Relaxed structures from a DFT study of Hf(NH2)Cl4 adsorbed on Hf/N-terminated HfN(100)

They can include metastable forms and reference structures, such as a clean host or a free molecule. Learned potentials proposed many of the starting structures, and made any amorphous part.

A slab (Cl4H2Hf41N41), relaxed in rev-vdW-DF2 with the first 40 atoms held:
88
Lattice="10.1277 0 0 0 10.1277 0 0 0 25" pbc="T T F"
N 0.01 0 6
Hf 5.074 0 6
N 3.048 1.013 6
Hf 8.112 1.013 6
Hf 1.023 2.026 6
N 6.087 2.026 6
Hf 4.061 3.038 6
N 9.125 3.038 6
N 2.035 4.051 6
Hf 7.099 4.051 6
Hf 0.01 5.064 6
N 5.074 5.064 6
Hf 3.048 6.077 6
N 8.112 6.077 6
N 1.023 7.089 6
Hf 6.087 7.089 6
N 4.061 8.102 6
Hf 9.125 8.102 6
Hf 2.035 9.115 6
N 7.099 9.115 6
Hf 0.01 0 8.265
N 5.074 0 8.265
Hf 3.048 1.013 8.265
N 8.112 1.013 8.265
N 1.023 2.026 8.265
Hf 6.087 2.026 8.265
N 4.061 3.038 8.265
Hf 9.125 3.038 8.265
Hf 2.035 4.051 8.265
N 7.099 4.051 8.265
N 0.01 5.064 8.265
Hf 5.074 5.064 8.265
N 3.048 6.077 8.265
Hf 8.112 6.077 8.265
Hf 1.023 7.089 8.265
N 6.087 7.089 8.265
Hf 4.061 8.102 8.265
N 9.125 8.102 8.265
N 2.035 9.115 8.265
Hf 7.099 9.115 8.265
Hf 5.065 0.034 10.521
Hf 8.098 1.023 10.516
Hf 1.06 2.041 10.526
Hf 7.066 4.042 10.52
Hf 0.026 5.053 10.518
Hf 3.054 6.036 10.525
Hf 6.077 7.076 10.515
Hf 9.126 8.102 10.516
Hf 2.046 9.129 10.515
N 0.011 0.01 10.561
N 3.051 1.011 10.557
N 6.087 2.028 10.56
N 9.126 3.038 10.561
N 2.033 4.049 10.554
N 5.072 5.065 10.557
N 8.112 6.068 10.562
N 1.032 7.089 10.56
N 4.061 8.101 10.564
N 7.091 9.115 10.563
Hf 4.061 3.038 10.678
Hf 9.12 3.038 12.694
Hf 8.118 6.083 12.697
Hf 1.015 7.098 12.695
Hf 4.062 8.1 12.697
Hf 7.106 9.11 12.699
Hf 0.006 10.123 12.698
Hf 3.035 0.979 12.822
N 8.14 1 12.794
N 0.998 2.019 12.807
Hf 6.125 2.005 12.825
N 7.126 4.061 12.792
Hf 5.093 5.093 12.822
N 10.118 5.072 12.813
N 3.034 6.1 12.807
N 6.099 7.114 12.79
N 9.125 8.103 12.841
N 2.026 9.089 12.79
N 5.085 10.1 12.793
Hf 2.005 4.066 12.866
N 4.067 3.035 13.007
N 2.08 4.03 15.111
Hf 4.044 3.047 15.266
Cl 2.902 0.803 15.386
Cl 6.337 1.902 15.392
Cl 5.154 5.306 15.386
H 1.363 3.477 15.593
H 2.097 4.938 15.589
Cl 3.932 3.103 17.668

A slab (Cl4H2Hf41N41), relaxed in rev-vdW-DF2 with the first 40 atoms held:
88
Lattice="10.1277 0 0 0 10.1277 0 0 0 25" pbc="T T F"
N 0.01 0 6
Hf 5.074 0 6
N 3.048 1.013 6
Hf 8.112 1.013 6
Hf 1.023 2.026 6
N 6.087 2.026 6
Hf 4.061 3.038 6
N 9.125 3.038 6
N 2.035 4.051 6
Hf 7.099 4.051 6
Hf 0.01 5.064 6
N 5.074 5.064 6
Hf 3.048 6.077 6
N 8.112 6.077 6
N 1.023 7.089 6
Hf 6.087 7.089 6
N 4.061 8.102 6
Hf 9.125 8.102 6
Hf 2.035 9.115 6
N 7.099 9.115 6
Hf 0.01 0 8.265
N 5.074 0 8.265
Hf 3.048 1.013 8.265
N 8.112 1.013 8.265
N 1.023 2.026 8.265
Hf 6.087 2.026 8.265
N 4.061 3.038 8.265
Hf 9.125 3.038 8.265
Hf 2.035 4.051 8.265
N 7.099 4.051 8.265
N 0.01 5.064 8.265
Hf 5.074 5.064 8.265
N 3.048 6.077 8.265
Hf 8.112 6.077 8.265
Hf 1.023 7.089 8.265
N 6.087 7.089 8.265
Hf 4.061 8.102 8.265
N 9.125 8.102 8.265
N 2.035 9.115 8.265
Hf 7.099 9.115 8.265
Hf 5.061 0.008 10.514
Hf 8.146 1.021 10.52
Hf 4.027 3.03 10.52
Hf 7.112 4.043 10.514
Hf 0.02 5.032 10.521
Hf 3.039 6.064 10.517
Hf 6.087 7.089 10.519
Hf 9.134 8.115 10.517
Hf 2.026 9.147 10.521
N 3.049 1.015 10.557
N 6.087 2.026 10.562
N 9.124 3.036 10.557
N 2.033 4.053 10.566
N 5.072 5.054 10.562
N 8.121 6.077 10.562
N 1.023 7.089 10.566
N 4.052 8.102 10.562
N 7.101 9.124 10.562
N 0.012 10.126 10.566
Hf 1.023 2.026 10.672
Hf 6.087 2.026 12.696
Hf 5.079 5.071 12.698
Hf 8.106 6.08 12.698
Hf 1.023 7.09 12.699
Hf 4.067 8.098 12.698
Hf 7.095 9.108 12.698
Hf 3.082 0.996 12.811
N 8.089 1.001 12.793
N 4.085 3.05 12.793
Hf 9.091 3.055 12.811
Hf 2.045 4.07 12.833
N 7.074 4.061 12.791
N 0.001 5.09 12.794
N 3.057 6.099 12.796
N 6.087 7.09 12.846
N 9.116 8.08 12.796
N 2.044 9.089 12.794
Hf 0.001 10.109 12.833
N 5.1 10.117 12.791
N 1.023 2.026 13.008
Cl 3.294 0.892 15.366
Hf 1.023 2.026 15.358
Cl 8.879 3.159 15.366
Cl 2.146 4.276 15.432
Cl 10.027 9.902 15.432
N 1.022 2.025 17.397
H 0.657 1.283 17.995
H 1.388 2.767 17.995
